Relaxed surfaces of Ag2PS3 (P21/c)

Miller indices refer to the conventional cell with roughly a = 6.5 Å, b = 11.8 Å, c = 19.6 Å, beta = 93.6°. A slab's termination, or an adsorbate's site, needn't be the most stable one. Unless it was free, the lattice is the bulk crystal's, which may come from another functional.

A (010) slab (24 Ag, 12 P and 36 S atoms), relaxed in r2SCAN with the first 26 atoms held:
72
Lattice="6.6779 0 0 1.1891 19.9902 0 0 0 25.0256" pbc="T T F"
P 0.844 9.743 10.713
Ag 7.371 13.121 10.686
S 2.831 10.022 10.924
Ag 0.39 2.294 11.043
S 6.893 7.827 10.996
S 2.876 2.237 11.271
S 5.904 4.642 11.316
S 2.093 15.067 11.322
S 5.087 17.441 11.44
Ag 7.617 17.393 11.369
S 6.432 11.069 11.837
Ag 5.018 19.893 11.899
Ag 4.738 13.986 12.033
Ag 4.143 3.991 12.992
Ag 4.423 9.898 13.126
S 5.837 1.074 13.189
S 4.492 7.446 13.585
S 1.499 5.072 13.703
Ag 7.023 7.398 13.657
S 6.498 14.637 13.71
S 3.471 12.233 13.755
Ag 0.984 12.289 13.983
S 7.488 17.822 14.03
S 2.237 0.027 14.102
Ag 6.776 3.126 14.34
P 1.439 19.739 14.312
S 1.363 9.03 7.215
S 2.734 2.51 7.8
S 2.063 15.293 7.837
S 5.477 5.146 7.932
Ag 3.047 0.091 7.968
S 4.967 17.751 7.961
Ag 5.936 7.542 8.096
S 5.069 9.992 8.214
S 1.008 12.215 8.262
Ag 0.564 3.46 8.369
P 7.058 10.318 8.5
Ag 7.291 17.177 8.489
Ag 2.237 7.351 8.634
Ag 3.444 11.88 9.085
S 5.499 1.412 9.222
P 3.88 2.593 9.504
S 4.709 14.036 9.486
P 3.103 15.31 9.526
P 4.628 4.709 9.741
P 3.963 17.411 9.721
S 2.387 18.719 9.795
S 2.976 5.779 10.257
Ag 4.361 8.023 10.529
Ag 4.956 18.018 14.497
S 3.571 15.774 14.768
S 1.792 8.724 15.23
P 3.369 7.416 15.304
P 5.222 14.704 15.285
S 4.114 4.041 15.539
P 2.508 5.315 15.499
P 4.474 12.588 15.521
S 6.094 11.407 15.804
Ag 2.849 1.885 15.94
Ag 2.832 17.346 16.392
P 6.464 0.323 16.525
Ag 6.696 7.182 16.536
Ag 1.159 13.455 16.656
S 0.414 2.22 16.763
S 5.664 19.987 16.812
Ag 6.53 17.537 16.93
S 4.373 7.756 17.065
Ag 3.641 10.086 17.057
S 6.072 15.141 17.094
S 1.468 5.298 17.189
S 3.328 12.505 17.226
S 1.957 19.025 17.81

A (011) slab (48 Ag, 24 P and 72 S atoms), relaxed in r2SCAN with the first 90 atoms held:
144
Lattice="6.6779 0 0 1.1891 23.1044 0 0 0 35.0649" pbc="T T F"
S 2.237 8.081 11.376
S 5.036 19.586 11.403
P 7.023 19.933 11.446
S 0.904 2.404 11.453
P 6.927 7.945 11.698
Ag 6.182 0.402 11.878
Ag 2.837 10.603 11.968
S 6.299 6.145 12.415
Ag 3.129 15.6 12.431
Ag 3.549 1.826 12.61
S 7.057 11.281 12.627
Ag 3.841 6.823 13.074
Ag 7.174 17.024 13.163
P 6.428 9.481 13.344
S 5.774 15.022 13.588
P 7.522 20.598 13.596
S 2.831 20.944 13.638
S 5.309 3.23 13.734
S 4.441 9.345 13.666
Ag 4.435 18.846 13.886
S 6.432 22.307 13.903
S 2.568 5.11 14.427
S 2.78 12.909 14.676
Ag 6.927 12.986 14.714
S 3.163 16.82 14.699
S 6.893 19.081 14.801
S 2.282 1.172 14.979
Ag 6.579 6.544 15.013
S 0.84 8.897 14.98
Ag 6.473 1.335 15.148
P 4.152 4.055 15.171
P 4.746 15.65 15.245
Ag 2.849 10.557 15.509
Ag 4.423 21.941 15.606
P 3.877 13.753 16.16
P 3.283 2.318 16.362
S 5.179 5.18 16.54
Ag 2.534 6.471 16.613
S 5.429 12.54 16.696
S 5.904 16.486 16.675
S 4.834 1.25 17.148
S 3.802 8.852 17.223
S 4.492 20.05 17.233
Ag 7.023 20.044 17.319
Ag 6.288 8.917 17.449
Ag 7.067 14.318 17.616
Ag 6.333 3.191 17.746
S 2.185 3.185 17.832
S 2.876 14.383 17.842
S 1.843 21.985 17.917
S 0.774 6.749 18.39
S 1.249 10.695 18.369
Ag 4.143 16.764 18.452
S 1.499 18.055 18.525
P 3.395 20.917 18.703
P 2.801 9.482 18.905
Ag 2.255 1.294 19.459
Ag 3.829 12.678 19.556
P 1.931 7.585 19.82
P 2.526 19.18 19.894
Ag 6.883 21.9 19.917
S 5.837 14.338 20.085
Ag 6.776 16.691 20.051
S 4.396 22.063 20.085
S 6.463 4.154 20.263
S 3.515 6.415 20.365
Ag 6.428 10.249 20.351
S 3.898 10.326 20.389
S 4.11 18.125 20.638
S 0.246 0.928 21.162
Ag 2.243 4.389 21.179
S 1.369 20.005 21.33
S 3.847 2.291 21.427
S 2.237 13.89 21.399
P 5.834 2.637 21.469
S 0.904 8.213 21.477
P 6.927 13.754 21.721
Ag 6.182 6.211 21.902
Ag 2.837 16.412 21.991
S 6.299 11.954 22.438
Ag 3.129 21.409 22.455
Ag 3.549 7.635 22.634
S 7.057 17.09 22.65
Ag 3.841 12.632 23.097
Ag 7.174 22.833 23.186
P 6.428 15.289 23.367
P 6.333 3.302 23.619
S 5.774 20.831 23.611
S 1.642 3.649 23.662
S 4.441 15.154 23.689
S 4.726 13.739 6.913
Ag 7.039 14.518 7.15
S 3.807 3.404 7.25
S 2.279 16 7.32
Ag 5.75 2.33 8.104
S 0.887 0.803 8.34
P 3.691 14.858 8.266
S 1.152 4.913 8.435
S 1.655 12.133 8.411
P 2.716 3.738 8.887
Ag 5.887 12.6 8.978
Ag 7.392 16.361 9.311
S 4.893 15.954 9.502
P 1.914 1.777 9.746
P 2.686 13.362 9.71
Ag 4.186 6.683 10.018
Ag 0.711 10.494 10.008
S 5.86 8.532 10.054
Ag 6.24 4.334 10.227
S 7.665 21.38 10.224
S 3.529 0.624 10.354
Ag 3.651 17.75 10.53
S 3.756 4.358 10.582
S 4.162 12.426 10.733
S 1.487 14.402 10.969
S 1.301 18.094 11.107
Ag 3.35 21.837 11.241
Ag 3.328 1.398 23.824
S 5.377 5.141 23.958
S 5.191 8.833 24.096
S 2.516 10.809 24.332
Ag 3.027 5.485 24.535
S 2.922 18.877 24.483
S 3.149 22.611 24.711
S 5.691 1.855 24.841
Ag 7.116 18.901 24.838
S 0.818 14.703 25.011
Ag 2.492 16.552 25.047
Ag 5.967 12.741 25.057
P 4.764 21.458 25.319
P 3.992 9.873 25.355
S 1.785 7.281 25.563
Ag 5.964 6.874 25.754
Ag 0.791 10.635 26.087
P 3.962 19.497 26.178
S 5.526 18.322 26.63
S 5.023 11.102 26.654
S 5.791 22.432 26.725
P 2.986 8.377 26.799
Ag 7.606 20.904 26.961
S 4.399 7.234 27.745
S 2.87 19.831 27.815
Ag 6.317 8.717 27.915
S 1.952 9.496 28.151

A (013) slab (48 Ag, 24 P and 72 S atoms), relaxed in r2SCAN with the first 60 atoms held:
144
Lattice="6.6779 0 0 1.1891 40.0933 0 0 0 27.3945" pbc="T T F"
S 0.774 16.297 11.098
S 1.499 36.198 11.338
S 1.642 6.206 11.438
P 3.877 31.289 11.441
S 4.441 26.225 11.485
P 6.333 5.884 11.574
P 3.283 11.446 11.557
P 1.931 17.736 11.918
Ag 4.143 35.043 11.92
S 6.299 22.829 12.001
P 2.526 37.857 11.961
Ag 3.841 23.745 12.233
Ag 6.333 12.894 12.319
S 2.185 12.932 12.397
Ag 7.067 32.506 12.419
Ag 2.849 28.196 12.475
S 5.429 30.507 12.512
Ag 3.234 8.053 12.643
S 2.876 32.676 12.582
Ag 3.246 4.512 12.701
S 4.834 10.913 12.772
S 0.84 26.494 12.847
S 1.369 39.29 12.792
Ag 5.985 2.573 12.986
S 3.515 16.995 12.976
S 0.904 19.108 13.039
Ag 1.94 0.974 13.064
S 4.11 37.315 13.133
Ag 6.776 35.779 13.342
S 5.704 5.173 13.377
S 6.463 14.986 14.018
Ag 6.579 24.473 14.052
Ag 3.549 19.186 14.33
S 2.568 22.938 14.261
S 4.585 1.051 14.355
S 1.973 3.165 14.418
Ag 6.182 17.586 14.408
S 5.837 33.758 14.548
S 0.654 9.246 14.622
S 5.309 20.963 14.602
Ag 2.243 15.648 14.693
Ag 2.255 12.107 14.751
S 3.802 27.577 14.812
S 1.249 29.746 14.883
Ag 3.829 32.057 14.919
S 3.303 7.228 14.998
Ag 6.288 27.746 14.975
Ag 5.834 7.266 15.075
Ag 2.837 36.508 15.161
P 4.152 22.396 15.433
S 7.057 37.424 15.393
P 3.557 2.424 15.476
Ag 2.534 25.21 15.474
P 2.206 8.714 15.837
P 5.834 14.276 15.82
S 2.237 34.028 15.91
S 3.847 13.954 15.957
P 2.801 28.964 15.954
S 5.179 24.055 16.056
S 4.714 3.863 16.297
S 2.881 7.625 7.001
Ag 4.773 6.437 7.737
S 6.667 4.999 8.225
S 2.677 12.975 8.35
S 5.791 31.073 8.604
S 5.772 23.763 8.728
Ag 3.31 9.122 8.807
S 5.244 10.877 8.765
S 1.926 39.227 8.811
Ag 1.911 6.616 8.962
S 3.801 17.575 8.951
S 1.219 19.667 9.098
S 4.479 37.138 9.227
P 4.139 12.332 9.62
Ag 2.639 15.365 9.58
Ag 4.173 22.16 9.65
S 6.998 27.362 9.552
Ag 6.85 37.525 9.603
Ag 0.718 13.226 9.687
Ag 6.12 17.91 9.678
P 4.81 32.405 9.67
Ag 2.628 26.483 9.805
S 3.852 4.303 9.905
P 5.87 4.328 9.969
S 2.19 23.907 10.041
P 3.444 38.64 10.03
P 2.78 18.884 10.136
S 5.153 13.994 10.254
P 6.869 23.997 10.39
Ag 5.841 0.111 10.52
Ag 2.532 2.364 10.493
S 5.89 33.906 10.512
S 6.733 2.568 10.586
Ag 6.84 29.716 10.552
S 2.74 29.829 10.608
S 3.389 0.104 10.819
Ag 6.384 9.907 10.922
S 5.265 7.525 11.013
S 2.22 9.782 10.997
S 3.896 20.253 11.139
Ag 6.522 20.472 11.052
P 6.441 26.163 11.101
P 6.915 34.09 16.294
Ag 6.834 39.781 16.343
S 2.782 40 16.256
S 3.268 10.378 16.397
S 6.901 12.635 16.381
Ag 5.782 10.253 16.472
S 2.1 20.056 16.576
S 5.434 17.591 16.809
S 3.938 30.424 16.786
Ag 6.516 30.536 16.843
Ag 2.957 17.796 16.902
Ag 6.325 20.048 16.874
S 0.788 26.347 16.883
P 6.486 36.255 17.005
S 0.336 6.165 17.141
P 2.708 1.275 17.258
P 6.297 15.831 17.425
P 3.234 21.613 17.364
S 4.488 36.346 17.353
S 1.637 15.856 17.489
Ag 4.049 33.769 17.59
Ag 6.047 2.249 17.717
Ag 4.771 6.933 17.707
P 1.868 27.848 17.724
Ag 2.505 38.093 17.745
Ag 2.85 4.794 17.815
P 1.35 7.828 17.775
Ag 6.506 22.727 17.791
S 6.358 32.891 17.843
S 2.199 23.115 18.167
S 4.27 0.492 18.296
S 1.688 2.585 18.443
Ag 3.578 13.544 18.432
S 6.923 9.283 18.629
Ag 2.179 11.038 18.588
S 4.752 21.026 18.583
S 7.584 36.49 18.666
S 0.887 29.179 18.791
S 2.812 7.185 19.044
S 5.499 15.161 19.169
Ag 0.716 13.722 19.657
S 2.608 12.535 20.394
